Relaxed structures from a DFT study of SiH2(NHtBu)2 adsorbed on Si(100)-(2×1), with one H on each dimer atom

They can include metastable forms and reference structures, such as a clean host or a free molecule. Learned potentials proposed many of the starting structures, and made any amorphous part.

A slab (C8H70N2Si113), relaxed in r2SCAN+rVV10 with the first 64 atoms held:
193
Lattice="15.3747 0 0 0 15.3747 0 0 0 34" pbc="T T F"
H 1.139 0 5.006
H 2.704 0 5.006
H 4.983 0 5.006
H 6.548 0 5.006
H 8.827 0 5.006
H 10.392 0 5.006
H 12.671 0 5.006
H 14.235 0 5.006
H 1.137 3.844 5
H 2.707 3.844 5
H 4.98 3.844 5
H 6.551 3.844 5
H 8.824 3.844 5
H 10.395 3.844 5
H 12.668 3.844 5
H 14.238 3.844 5
H 1.139 7.687 5.006
H 2.704 7.687 5.006
H 4.983 7.687 5.006
H 6.548 7.687 5.006
H 8.827 7.687 5.006
H 10.392 7.687 5.006
H 12.671 7.687 5.006
H 14.235 7.687 5.006
H 1.137 11.531 5
H 2.707 11.531 5
H 4.98 11.531 5
H 6.551 11.531 5
H 8.824 11.531 5
H 10.395 11.531 5
H 12.668 11.531 5
H 14.238 11.531 5
Si 0 0 5.928
Si 3.844 0 5.928
Si 7.687 0 5.928
Si 11.531 0 5.928
Si 0 3.844 5.928
Si 3.844 3.844 5.928
Si 7.687 3.844 5.928
Si 11.531 3.844 5.928
Si 0 7.687 5.928
Si 3.844 7.687 5.928
Si 7.687 7.687 5.928
Si 11.531 7.687 5.928
Si 0 11.531 5.928
Si 3.844 11.531 5.928
Si 7.687 11.531 5.928
Si 11.531 11.531 5.928
Si 0 1.922 7.287
Si 3.844 1.922 7.287
Si 7.687 1.922 7.287
Si 11.531 1.922 7.287
Si 0 5.766 7.287
Si 3.844 5.766 7.287
Si 7.687 5.766 7.287
Si 11.531 5.766 7.287
Si 0 9.609 7.287
Si 3.844 9.609 7.287
Si 7.687 9.609 7.287
Si 11.531 9.609 7.287
Si 0 13.453 7.287
Si 3.844 13.453 7.287
Si 7.687 13.453 7.287
Si 11.531 13.453 7.287
Si 1.922 1.956 8.645
Si 5.765 1.956 8.646
Si 9.609 1.956 8.645
Si 13.453 1.955 8.645
Si 1.922 5.732 8.645
Si 5.765 5.733 8.646
Si 9.609 5.732 8.645
Si 13.453 5.733 8.644
Si 1.922 9.64 8.643
Si 5.765 9.64 8.645
Si 9.61 9.641 8.642
Si 13.453 9.642 8.644
Si 1.921 13.42 8.642
Si 5.766 13.421 8.645
Si 9.61 13.421 8.643
Si 13.453 13.42 8.644
Si 1.92 -0.001 9.916
Si 5.765 0.001 9.92
Si 9.609 0.001 9.917
Si 13.452 0 9.918
Si 1.924 7.686 9.919
Si 5.766 7.686 9.922
Si 9.61 7.688 9.917
Si 13.453 7.688 9.918
Si 1.924 3.844 10.09
Si 5.765 3.844 10.089
Si 9.606 3.844 10.089
Si 13.453 3.844 10.086
Si 1.918 11.53 10.081
Si 5.766 11.53 10.084
Si 9.613 11.531 10.081
Si 13.452 11.531 10.086
Si -0.001 -0.001 11.234
Si 3.84 -0.002 11.232
Si 7.689 0.002 11.235
Si 11.53 0 11.233
Si 0.001 7.688 11.234
Si 3.844 7.683 11.239
Si 7.69 7.686 11.235
Si 11.531 7.688 11.234
Si 0 3.843 11.489
Si 3.846 3.846 11.495
Si 7.685 3.846 11.495
Si 11.531 3.846 11.487
Si -0.001 11.53 11.487
Si 3.839 11.527 11.478
Si 7.693 11.53 11.48
Si 11.53 11.531 11.488
Si -0.001 1.812 12.729
Si 3.839 1.809 12.729
Si 7.686 1.814 12.732
Si 11.532 1.814 12.724
Si 0 5.875 12.727
Si 3.849 5.876 12.742
Si 7.688 5.878 12.734
Si 11.53 5.876 12.729
Si 0 9.5 12.728
Si 3.84 9.503 12.723
Si 7.692 9.504 12.722
Si 11.53 9.5 12.728
Si 3.837 13.554 12.718
Si 7.693 13.557 12.72
Si 11.53 13.563 12.729
Si 15.373 13.56 12.727
Si 1.92 1.198 13.949
Si 5.762 1.172 13.928
Si 9.611 1.21 13.946
Si 13.451 1.204 13.947
Si 13.453 6.483 13.947
Si 1.922 8.892 13.948
Si 5.766 8.908 13.937
Si 9.609 8.892 13.947
Si 13.453 8.892 13.947
Si 5.764 14.147 13.929
Si 1.921 14.165 13.945
Si 9.608 14.175 13.949
Si 13.452 14.171 13.947
Si 1.919 6.484 13.95
Si 5.773 6.506 13.951
Si 9.61 6.484 13.953
H 1.914 1.725 15.346
H 5.749 1.653 15.336
H 13.45 1.74 15.341
H 9.614 1.754 15.337
H 1.904 5.95 15.344
H 13.454 5.949 15.341
H 9.615 5.951 15.346
H 1.923 9.428 15.342
H 5.766 9.444 15.331
H 9.608 9.432 15.34
H 13.453 9.427 15.341
H 1.924 13.628 15.339
H 5.765 13.622 15.328
H 9.604 13.641 15.345
H 13.452 13.636 15.342
H 5.79 6.018 15.359
H 7.07 3.804 15.65
H 4.345 4.237 15.835
H 7.415 1.588 16.752
H 4.54 2.743 16.773
H 3.003 3.611 16.805
C 4.087 3.737 16.772
Si 7.25 3.876 17.128
H 4.088 6.461 17.073
H 8.452 4.696 17.449
N 7.41 2.219 17.543
H 9.556 0.559 17.643
N 6.005 4.767 17.895
C 4.554 4.547 17.978
C 3.859 5.909 17.987
H 2.776 5.793 18.062
H 7.256 15 18.177
H 10.027 2.149 18.257
C 9.461 1.245 18.489
H 6.316 5.493 18.524
C 7.987 1.587 18.737
H 4.193 6.505 18.84
C 7.207 0.305 19.032
H 6.157 0.534 19.224
H 4.669 2.795 19.246
C 4.201 3.781 19.258
H 9.909 0.768 19.364
H 3.12 3.649 19.353
H 8.438 3.463 19.737
C 7.88 2.543 19.922
H 7.618 15.16 19.9
H 6.84 2.804 20.12
H 4.557 4.32 20.14
H 8.297 2.075 20.815

A slab (C8H70N2Si113), relaxed in r2SCAN+rVV10 with the first 64 atoms held:
193
Lattice="15.3747 0 0 0 15.3747 0 0 0 34" pbc="T T F"
H 1.139 0 5.006
H 2.704 0 5.006
H 4.983 0 5.006
H 6.548 0 5.006
H 8.827 0 5.006
H 10.392 0 5.006
H 12.671 0 5.006
H 14.235 0 5.006
H 1.137 3.844 5
H 2.707 3.844 5
H 4.98 3.844 5
H 6.551 3.844 5
H 8.824 3.844 5
H 10.395 3.844 5
H 12.668 3.844 5
H 14.238 3.844 5
H 1.139 7.687 5.006
H 2.704 7.687 5.006
H 4.983 7.687 5.006
H 6.548 7.687 5.006
H 8.827 7.687 5.006
H 10.392 7.687 5.006
H 12.671 7.687 5.006
H 14.235 7.687 5.006
H 1.137 11.531 5
H 2.707 11.531 5
H 4.98 11.531 5
H 6.551 11.531 5
H 8.824 11.531 5
H 10.395 11.531 5
H 12.668 11.531 5
H 14.238 11.531 5
Si 0 0 5.928
Si 3.844 0 5.928
Si 7.687 0 5.928
Si 11.531 0 5.928
Si 0 3.844 5.928
Si 3.844 3.844 5.928
Si 7.687 3.844 5.928
Si 11.531 3.844 5.928
Si 0 7.687 5.928
Si 3.844 7.687 5.928
Si 7.687 7.687 5.928
Si 11.531 7.687 5.928
Si 0 11.531 5.928
Si 3.844 11.531 5.928
Si 7.687 11.531 5.928
Si 11.531 11.531 5.928
Si 0 1.922 7.287
Si 3.844 1.922 7.287
Si 7.687 1.922 7.287
Si 11.531 1.922 7.287
Si 0 5.766 7.287
Si 3.844 5.766 7.287
Si 7.687 5.766 7.287
Si 11.531 5.766 7.287
Si 0 9.609 7.287
Si 3.844 9.609 7.287
Si 7.687 9.609 7.287
Si 11.531 9.609 7.287
Si 0 13.453 7.287
Si 3.844 13.453 7.287
Si 7.687 13.453 7.287
Si 11.531 13.453 7.287
Si 1.922 1.956 8.646
Si 5.765 1.956 8.645
Si 9.609 1.955 8.643
Si 13.453 1.956 8.645
Si 1.922 5.733 8.645
Si 5.766 5.733 8.644
Si 9.609 5.734 8.643
Si 13.454 5.733 8.645
Si 1.922 9.641 8.646
Si 5.766 9.641 8.644
Si 9.609 9.644 8.643
Si 13.453 9.641 8.644
Si 1.921 13.42 8.645
Si 5.766 13.419 8.643
Si 9.608 13.419 8.643
Si 13.453 13.42 8.644
Si 1.92 0 9.919
Si 5.767 -0.001 9.916
Si 9.606 -0.001 9.915
Si 13.454 0.001 9.918
Si 1.921 7.686 9.922
Si 5.764 7.687 9.919
Si 9.611 7.689 9.916
Si 13.454 7.687 9.92
Si 1.921 3.845 10.088
Si 5.765 3.845 10.087
Si 9.608 3.845 10.082
Si 13.456 3.845 10.087
Si 1.92 11.531 10.087
Si 5.767 11.53 10.084
Si 9.61 11.532 10.086
Si 13.452 11.531 10.085
Si -0.001 0.004 11.239
Si 7.687 0.002 11.235
Si -0.001 7.684 11.24
Si 3.844 7.684 11.237
Si 7.689 7.691 11.23
Si 11.531 7.688 11.233
Si 3.846 15.37 11.229
Si 11.528 15.371 11.227
Si 0.002 3.847 11.494
Si 3.843 3.847 11.489
Si 7.687 3.845 11.486
Si 11.529 3.848 11.481
Si 3.846 11.528 11.483
Si 7.688 11.533 11.487
Si 11.532 11.532 11.489
Si 15.371 11.53 11.488
Si 0 1.818 12.736
Si 3.846 1.81 12.719
Si 7.687 1.815 12.729
Si 11.524 1.814 12.71
Si 0 5.874 12.74
Si 3.842 5.875 12.738
Si 7.69 5.878 12.722
Si 11.532 5.876 12.726
Si 3.844 9.501 12.726
Si 7.689 9.502 12.726
Si 11.532 9.5 12.728
Si 15.373 9.5 12.729
Si 3.847 13.557 12.723
Si 7.688 13.564 12.729
Si 11.531 13.564 12.729
Si 15.368 13.561 12.728
Si 1.928 1.184 13.932
Si 5.763 1.204 13.946
Si 9.612 1.207 13.944
Si 13.44 1.215 13.934
Si 5.773 6.488 13.943
Si 9.61 6.483 13.944
Si 1.922 8.897 13.946
Si 5.767 8.895 13.944
Si 9.61 8.892 13.946
Si 13.452 8.889 13.95
Si 1.923 14.156 13.939
Si 5.764 14.17 13.947
Si 9.61 14.174 13.947
Si 1.921 6.49 13.957
Si 13.449 6.48 13.954
Si 13.45 14.181 13.952
H 1.96 1.675 15.338
H 5.756 1.742 15.341
H 9.62 1.745 15.338
H 13.406 1.778 15.312
H 9.608 5.947 15.338
H 13.433 5.946 15.347
H 5.8 5.962 15.338
H 1.925 9.436 15.339
H 5.768 9.428 15.339
H 9.609 9.426 15.34
H 13.45 9.428 15.342
H 1.925 13.633 15.338
H 5.763 13.636 15.342
H 9.61 13.64 15.342
H 13.448 13.652 15.349
H 1.923 5.964 15.353
H 0.038 3.579 15.684
H 2.424 3.363 16.366
H 15.13 1.028 16.643
H 4.591 4.28 16.778
Si 0.302 3.981 17.099
N 1.998 3.778 17.183
H 3.771 5.801 17.157
H 15.234 5.387 17.301
H 12.755 1.484 17.434
C 4.137 4.865 17.583
C 0.043 0.883 17.687
H 1.101 1.131 17.788
H 15.284 15.202 17.929
H 3.965 2.155 18.037
C 2.987 4.084 18.222
N 14.717 3.16 18.256
H 4.917 5.092 18.314
C 13.087 1.345 18.464
C 14.559 1.744 18.61
H 12.935 0.3 18.742
C 3.531 2.782 18.821
H 14.092 3.752 18.785
H 1.961 5.868 18.906
H 12.458 1.963 19.11
H 2.729 2.219 19.3
C 2.334 4.926 19.314
H 4.306 2.983 19.564
H 1.499 4.391 19.771
C 14.995 1.531 20.064
H 3.061 5.155 20.095
H 0.669 1.804 20.192
H 14.867 0.489 20.366
H 14.398 2.154 20.735

A slab (C8H70N2Si113), relaxed in r2SCAN+rVV10 with the first 64 atoms held:
193
Lattice="15.3747 0 0 0 15.3747 0 0 0 34" pbc="T T F"
H 1.139 0 5.006
H 2.704 0 5.006
H 4.983 0 5.006
H 6.548 0 5.006
H 8.827 0 5.006
H 10.392 0 5.006
H 12.671 0 5.006
H 14.235 0 5.006
H 1.137 3.844 5
H 2.707 3.844 5
H 4.98 3.844 5
H 6.551 3.844 5
H 8.824 3.844 5
H 10.395 3.844 5
H 12.668 3.844 5
H 14.238 3.844 5
H 1.139 7.687 5.006
H 2.704 7.687 5.006
H 4.983 7.687 5.006
H 6.548 7.687 5.006
H 8.827 7.687 5.006
H 10.392 7.687 5.006
H 12.671 7.687 5.006
H 14.235 7.687 5.006
H 1.137 11.531 5
H 2.707 11.531 5
H 4.98 11.531 5
H 6.551 11.531 5
H 8.824 11.531 5
H 10.395 11.531 5
H 12.668 11.531 5
H 14.238 11.531 5
Si 0 0 5.928
Si 3.844 0 5.928
Si 7.687 0 5.928
Si 11.531 0 5.928
Si 0 3.844 5.928
Si 3.844 3.844 5.928
Si 7.687 3.844 5.928
Si 11.531 3.844 5.928
Si 0 7.687 5.928
Si 3.844 7.687 5.928
Si 7.687 7.687 5.928
Si 11.531 7.687 5.928
Si 0 11.531 5.928
Si 3.844 11.531 5.928
Si 7.687 11.531 5.928
Si 11.531 11.531 5.928
Si 0 1.922 7.287
Si 3.844 1.922 7.287
Si 7.687 1.922 7.287
Si 11.531 1.922 7.287
Si 0 5.766 7.287
Si 3.844 5.766 7.287
Si 7.687 5.766 7.287
Si 11.531 5.766 7.287
Si 0 9.609 7.287
Si 3.844 9.609 7.287
Si 7.687 9.609 7.287
Si 11.531 9.609 7.287
Si 0 13.453 7.287
Si 3.844 13.453 7.287
Si 7.687 13.453 7.287
Si 11.531 13.453 7.287
Si 1.922 1.955 8.645
Si 5.765 1.955 8.646
Si 9.609 1.954 8.644
Si 13.453 1.954 8.643
Si 1.922 5.732 8.645
Si 5.765 5.733 8.646
Si 9.609 5.733 8.644
Si 13.453 5.733 8.644
Si 1.922 9.643 8.643
Si 5.766 9.64 8.646
Si 9.609 9.643 8.643
Si 13.453 9.644 8.642
Si 1.922 13.421 8.645
Si 5.765 13.42 8.646
Si 9.609 13.42 8.644
Si 13.452 13.42 8.644
Si 1.923 0.001 9.92
Si 5.765 0 9.92
Si 9.609 0 9.918
Si 13.452 0 9.917
Si 1.921 7.688 9.916
Si 5.765 7.686 9.922
Si 9.61 7.689 9.916
Si 13.453 7.689 9.915
Si 1.923 3.843 10.087
Si 5.764 3.844 10.089
Si 9.609 3.843 10.085
Si 13.453 3.843 10.085
Si 1.921 11.531 10.085
Si 5.767 11.53 10.086
Si 9.61 11.531 10.085
Si 13.451 11.531 10.085
Si -0.001 -0.001 11.232
Si 3.844 0.002 11.239
Si 7.688 -0.001 11.235
Si 11.531 0 11.235
Si -0.002 7.69 11.231
Si 3.84 7.686 11.236
Si 7.691 7.689 11.235
Si 11.532 7.69 11.23
Si 0 3.844 11.486
Si 3.842 3.842 11.493
Si 7.688 3.841 11.488
Si 11.532 3.842 11.486
Si 3.844 11.53 11.485
Si 7.69 11.53 11.488
Si 11.53 11.531 11.488
Si 15.373 11.53 11.485
Si 3.846 1.813 12.74
Si 7.688 1.811 12.729
Si 11.531 1.813 12.729
Si 15.372 1.811 12.725
Si 3.834 5.873 12.732
Si 7.694 5.873 12.724
Si 11.534 5.875 12.719
Si 15.372 5.877 12.722
Si 3.841 9.502 12.726
Si 7.692 9.5 12.731
Si 11.53 9.499 12.728
Si 15.373 9.501 12.726
Si 3.845 13.559 12.727
Si 7.689 13.561 12.728
Si 11.53 13.562 12.728
Si 15.372 13.56 12.725
Si 1.916 1.191 13.942
Si 13.453 1.204 13.948
Si 1.911 6.491 13.948
Si 5.766 6.491 13.924
Si 9.617 6.478 13.945
Si 13.452 6.483 13.944
Si 1.919 8.897 13.947
Si 5.765 8.896 13.943
Si 13.452 8.891 13.947
Si 1.921 14.161 13.943
Si 5.767 14.165 13.948
Si 9.609 14.171 13.949
Si 13.453 14.17 13.947
Si 5.771 1.197 13.953
Si 9.609 1.205 13.95
Si 9.613 8.887 13.953
H 1.899 1.709 15.341
H 9.607 1.743 15.343
H 13.456 1.74 15.342
H 9.636 5.928 15.331
H 13.451 5.944 15.337
H 1.881 5.966 15.344
H 5.771 5.964 15.316
H 1.919 9.432 15.341
H 5.764 9.415 15.344
H 9.616 9.423 15.347
H 13.453 9.426 15.341
H 1.92 13.63 15.339
H 5.767 13.629 15.341
H 9.61 13.634 15.342
H 13.454 13.634 15.341
H 5.786 1.719 15.351
H 3.564 3.397 15.832
H 3.727 5.042 16.445
H 5.101 3.931 16.544
C 4.015 4.003 16.622
H 7.416 4.971 16.592
H 7.834 7.489 16.629
H 5.648 7.022 17.222
H 1.538 2.985 17.291
H 3.548 1.421 17.451
C 7.605 4.938 17.668
C 8.062 7.401 17.697
H 8.663 4.705 17.819
H 9.132 7.207 17.791
H 1.678 4.643 17.902
C 3.535 3.525 17.989
H 5.07 2.006 18.15
C 2.006 3.612 18.054
H 7.005 4.134 18.098
N 5.819 6.6 18.122
C 3.983 2.08 18.206
H 7.831 8.356 18.173
C 7.238 6.277 18.324
H 3.344 6.818 18.276
H 1.646 3.282 19.032
N 4.14 4.371 19.03
Si 4.43 6.068 18.969
H 3.666 1.72 19.189
C 7.527 6.196 19.82
H 3.964 4.004 19.956
H 8.587 5.999 19.988
H 6.959 5.387 20.286
H 7.26 7.131 20.316
H 4.494 6.431 20.407
